Relaxed crystal structures

Mg2SnSiP4 (I-4), relaxed in r2SCAN+rVV10:
{"group": "I-4", "cell": {"a": 5.785, "c": 10.839}, "sites": [["Mg", "2a", 0, 0, 0], ["Mg", "2c", 0, 0.5, 0.25], ["Sn", "2b", 0, 0, 0.5], ["Si", "2d", 0, 0.5, 0.75], ["P", "8g", 0.2287, 0.2722, 0.8659]]}

SnSiO2F4 (Cmme), relaxed in r2SCAN+rVV10:
{"group": "Cmme", "cell": {"a": 8.234, "b": 7.759, "c": 9.573}, "sites": [["Sn", "4c", 0, 0, 0], ["F", "4a", 0.25, 0, 0], ["F", "4g", 0, 0.25, 0.9268], ["Si", "4g", 0, 0.25, 0.2815], ["O", "8m", 0, 0.0763, 0.1893], ["F", "8n", 0.1544, 0.25, 0.3774]]}

Sn(SO4)F2 (P4/n), relaxed in r2SCAN+rVV10:
{"group": "P4/n", "origin": 2, "cell": {"a": 6.397, "c": 6.493}, "sites": [["Sn", "2c", 0.25, 0.25, 0.1328], ["S", "2a", 0.25, 0.75, 0], ["O", "8g", 0.3063, 0.5738, 0.1354], ["F", "2c", 0.25, 0.25, 0.4217], ["F", "2c", 0.25, 0.25, 0.8408]]}

SnMoO4F2 (P-1), relaxed in r2SCAN+rVV10:
{"group": "P-1", "cell": {"a": 6.974, "b": 6.857, "c": 4.944, "alpha": 108.79, "beta": 97.78, "gamma": 88.65}, "sites": [["Sn", "2i", 0.243, 0.2694, 0.2207], ["Mo", "2i", 0.2594, 0.7333, -0.0183], ["O", "2i", 0.2577, 0.5583, 0.1779], ["O", "2i", 0.2471, 0.9748, 0.2498], ["O", "2i", 0.9537, 0.2981, 0.2716], ["O", "2i", 0.528, 0.2328, 0.1605], ["F", "2i", 0.3197, 0.401, 0.6342], ["F", "2i", 0.1549, 0.1368, 0.816]]}

SnMoO4F2 (P-1), no spin, relaxed in r2SCAN+rVV10:
{"group": "P-1", "cell": {"a": 10.723, "b": 5.513, "c": 5.44, "alpha": 55.63, "beta": 58.28, "gamma": 55.71}, "sites": [["Sn", "1g", 0, 0.5, 0.5], ["Sn", "1h", 0.5, 0.5, 0.5], ["Mo", "2i", 0.2443, 0.0518, 0.0116], ["F", "2i", 0.189, 0.6311, 0.2458], ["F", "2i", 0.3754, 0.876, 0.6272], ["O", "2i", 0.083, 0.2163, 0.8619], ["O", "2i", 0.3087, 0.3719, 0.7576], ["O", "2i", 0.1267, 0.1316, 0.3557], ["O", "2i", 0.4238, 0.7501, 0.1265]]}

SnMoO4F2 (P-1), relaxed in r2SCAN+rVV10:
{"group": "P-1", "cell": {"a": 10.723, "b": 5.51, "c": 5.438, "alpha": 55.54, "beta": 58.15, "gamma": 55.61}, "sites": [["Sn", "1g", 0, 0.5, 0.5], ["Sn", "1h", 0.5, 0.5, 0.5], ["Mo", "2i", 0.2443, 0.0515, 0.012], ["F", "2i", 0.1898, 0.6298, 0.2446], ["F", "2i", 0.3753, 0.8778, 0.6256], ["O", "2i", 0.0824, 0.2174, 0.8632], ["O", "2i", 0.3082, 0.373, 0.7582], ["O", "2i", 0.1268, 0.1292, 0.3582], ["O", "2i", 0.4244, 0.7496, 0.1255]]}

SnMoO4F2 (P-1), relaxed in HSEsol:
{"group": "P-1", "cell": {"a": 10.735, "b": 5.562, "c": 5.434, "alpha": 58.23, "beta": 61.66, "gamma": 58.28}, "sites": [["Sn", "1g", 0, 0.5, 0.5], ["Sn", "1h", 0.5, 0.5, 0.5], ["Mo", "2i", 0.247, 0.0559, 0.0019], ["F", "2i", 0.1578, 0.6887, 0.2686], ["F", "2i", 0.3743, 0.8178, 0.6824], ["O", "2i", 0.1069, 0.2013, 0.8152], ["O", "2i", 0.3384, 0.3134, 0.7507], ["O", "2i", 0.1288, 0.2059, 0.2826], ["O", "2i", 0.3975, 0.7525, 0.1752]]}

SnMoO4F2 (P-1), relaxed in r2SCAN+rVV10:
{"group": "P-1", "cell": {"a": 7.586, "b": 7.144, "c": 7.756, "alpha": 86.69, "beta": 87.27, "gamma": 86.46}, "sites": [["Mo", "2i", 0.7258, 0.7353, 0.0482], ["Mo", "2i", 0.7083, 0.7621, 0.5366], ["Sn", "2i", 0.7577, 0.2544, -0.0148], ["Sn", "2i", 0.7655, 0.2437, 0.4901], ["F", "2i", -0.0081, 0.8073, 0.9502], ["F", "2i", -0.0096, 0.6912, 0.5834], ["F", "2i", 0.6952, 0.3081, 0.2402], ["F", "2i", 0.8372, 0.1845, 0.7406], ["O", "2i", 0.4973, 0.6883, 0.0769], ["O", "2i", 0.4926, 0.805, 0.4527], ["O", "2i", 0.705, 0.9916, 0.0439], ["O", "2i", 0.8075, 0.5201, 0.9389], ["O", "2i", 0.8124, 0.9762, 0.442], ["O", "2i", 0.7134, 0.5053, 0.5545], ["O", "2i", 0.7971, 0.6852, 0.2533], ["O", "2i", 0.6752, 0.8123, 0.7496]]}

SnMoO4F2 (P-1), relaxed in r2SCAN+rVV10:
{"group": "P-1", "cell": {"a": 5.523, "b": 5.507, "c": 6.782, "alpha": 101.39, "beta": 100.5, "gamma": 87.2}, "sites": [["Mo", "2i", 0.957, 0.206, 0.2139], ["Sn", "2i", 0.4281, 0.6824, 0.2038], ["O", "2i", -0.0361, 0.2417, 0.465], ["O", "2i", 0.1665, 0.426, 0.1934], ["O", "2i", 0.1436, 0.9184, 0.1395], ["O", "2i", 0.6599, 0.3908, 0.1203], ["F", "2i", 0.5246, 0.7492, 0.494], ["F", "2i", 0.6747, 0.9235, 0.1738]]}

SnMoO4F2 (P21/m), relaxed in r2SCAN+rVV10:
{"group": "P2_1/m", "cell": {"a": 6.781, "b": 3.802, "c": 7.993, "beta": 105.61}, "sites": [["Sn", "2e", 0.2043, 0.25, 0.0534], ["Mo", "2e", 0.2145, 0.25, 0.5779], ["O", "2e", 0.1871, 0.25, 0.7884], ["O", "2e", 0.4679, 0.25, 0.6115], ["O", "2e", 0.8616, 0.25, 0.4693], ["O", "2e", 0.874, 0.25, 0.9669], ["F", "2e", 0.1791, 0.25, 0.3044], ["F", "2e", 0.4977, 0.25, 0.1274]]}

SnTeO4F2 (P21/c), relaxed in r2SCAN+rVV10:
{"group": "P2_1/c", "cell": {"a": 7.081, "b": 5.016, "c": 5.373, "beta": 82.97}, "sites": [["Te", "2a", 0, 0, 0], ["Sn", "2b", 0.5, 0, 0], ["O", "4e", 0.9218, 0.2031, 0.3047], ["O", "4e", 0.2489, 0.1443, -0.0266], ["F", "4e", 0.5764, 0.35, 0.151]]}

SnTeO4F2 (P21), no spin, relaxed in r2SCAN+rVV10:
{"group": "P2_1", "cell": {"a": 7.469, "b": 4.785, "c": 5.471, "beta": 96.34}, "sites": [["Te", "2a", 0.8229, 0.995, 0.0714], ["Sn", "2a", 0.8026, 0.4673, 0.5623], ["F", "2a", 0.6158, 0.7897, 0.079], ["F", "2a", 0.5847, 0.6635, 0.5775], ["O", "2a", 0.7481, 0.1324, 0.7651], ["O", "2a", 0.7409, 0.2951, 0.237], ["O", "2a", 0.925, 0.8153, 0.3747], ["O", "2a", 0.9257, 0.6632, 0.8964]]}

SnTeO4F2 (P-421m), no spin, relaxed in r2SCAN+rVV10:
{"group": "P-42_1m", "cell": {"a": 4.731, "c": 8.797}, "sites": [["Sn", "2c", 0, 0.5, 0.8903], ["Te", "2c", 0, 0.5, 0.2571], ["O", "4e", 0.19, 0.69, 0.0861], ["O", "4e", 0.2214, 0.7214, 0.741], ["F", "4e", 0.1973, 0.6973, 0.4023]]}

SnTeO4F2 (P-421m), relaxed in r2SCAN+rVV10:
{"group": "P-42_1m", "cell": {"a": 4.73, "c": 8.8}, "sites": [["Sn", "2c", 0, 0.5, 0.8903], ["Te", "2c", 0, 0.5, 0.257], ["O", "4e", 0.19, 0.69, 0.0861], ["O", "4e", 0.2214, 0.7214, 0.741], ["F", "4e", 0.1973, 0.6973, 0.4022]]}

SnTeO4F2 (P-421m), relaxed in HSEsol:
{"group": "P-42_1m", "cell": {"a": 4.713, "c": 9.554}, "sites": [["Sn", "2c", 0, 0.5, 0.9001], ["Te", "2c", 0, 0.5, 0.2342], ["O", "4e", 0.1899, 0.6899, 0.0787], ["O", "4e", 0.2224, 0.7224, 0.7656], ["F", "4e", 0.1957, 0.6957, 0.3677]]}

SnTeO4F2 (P2/c), relaxed in r2SCAN+rVV10:
{"group": "P2/c", "cell": {"a": 4.567, "b": 8.426, "c": 5.063, "beta": 90.44}, "sites": [["Sn", "2e", 0, 0.1188, 0.25], ["Te", "2f", 0.5, 0.7565, 0.25], ["O", "4g", 0.244, 0.0804, 0.9102], ["O", "4g", 0.2778, 0.2559, 0.4413], ["F", "4g", 0.264, 0.3966, 0.9002]]}

SnO2 (Pbcn), no spin, relaxed in r2SCAN+rVV10:
{"group": "Pbcn", "cell": {"a": 4.722, "b": 5.73, "c": 5.231}, "sites": [["Sn", "4c", 0, 0.166, 0.25], ["O", "8d", 0.2694, 0.3934, 0.4217]]}

SnTeO4F2 (Pbcn), relaxed in r2SCAN+rVV10:
{"group": "Pbcn", "cell": {"a": 4.694, "b": 17.705, "c": 4.761}, "sites": [["Sn", "4c", 0, 0.6953, 0.25], ["Te", "4c", 0, 0.8775, 0.25], ["O", "8d", 0.2015, 0.7927, 0.4286], ["O", "8d", 0.2359, 0.6213, 0.4578], ["F", "8d", 0.213, 0.9492, 0.4343]]}
